Relaxed point defects in HoMo15C8 (P1)

Each is one defect in a periodic cell, named by the atoms that it adds and removes. Nearby atoms may have rearranged, and its site needn't be the most stable one. Unless it was free, the lattice is the bulk crystal's, which may come from another functional.

Mo in place of one Ho atom (C16HoMo31), relaxed in r2SCAN:
48
Lattice="4.637 -5.2516 -6.0835 4.7158 5.1702 -6.0926 4.8053 5.1802 6.0137" pbc="T T T"
Mo 8.08 -0.433 -9.815
C 9.281 1.303 -9.776
Mo 8.173 2.181 -8.355
Mo 5.874 -2.201 -6.885
Mo 8.229 -0.499 -6.855
Mo 10.577 2.929 -6.861
C 7.045 1.209 -6.835
Mo 5.841 2.91 -6.831
Mo 5.845 0.343 -5.351
Mo 8.285 2.073 -5.387
C 7.145 3.742 -5.366
C 11.802 3.826 -5.386
Mo 10.594 5.547 -5.399
Ho 5.798 5.566 -5.375
C 7.026 -1.383 -5.346
Mo 10.632 2.922 -3.863
C 9.438 6.438 -3.864
Mo 5.865 -2.21 -3.763
Mo 8.222 -0.504 -3.832
Mo 3.481 -0.435 -3.795
C 9.419 1.213 -3.827
C 4.704 1.268 -3.836
Mo 5.987 2.921 -3.764
Mo 8.281 4.689 -3.832
Mo 3.535 2.187 -2.375
C 9.455 3.833 -2.365
C 4.745 3.885 -2.354
Mo 10.678 5.55 -2.369
Mo 8.259 7.329 -2.387
C 4.701 -1.307 -2.299
Mo 5.918 0.389 -2.349
Mo 8.259 2.116 -2.317
Mo 5.904 5.609 -2.273
Mo 8.176 -0.516 -0.869
C 2.45 1.321 -0.852
Mo 3.569 -0.459 -0.767
C 7.081 1.265 -0.782
Mo 5.88 2.988 -0.785
Mo 8.315 4.718 -0.813
C 7.152 6.469 -0.79
Mo 8.366 7.366 0.646
Mo 3.634 2.19 0.652
Mo 8.263 2.164 0.702
C 7.113 3.859 0.692
Mo 5.942 5.592 0.702
Mo 5.946 2.978 2.247
C 4.792 3.863 3.747
Mo 6.041 5.57 3.66
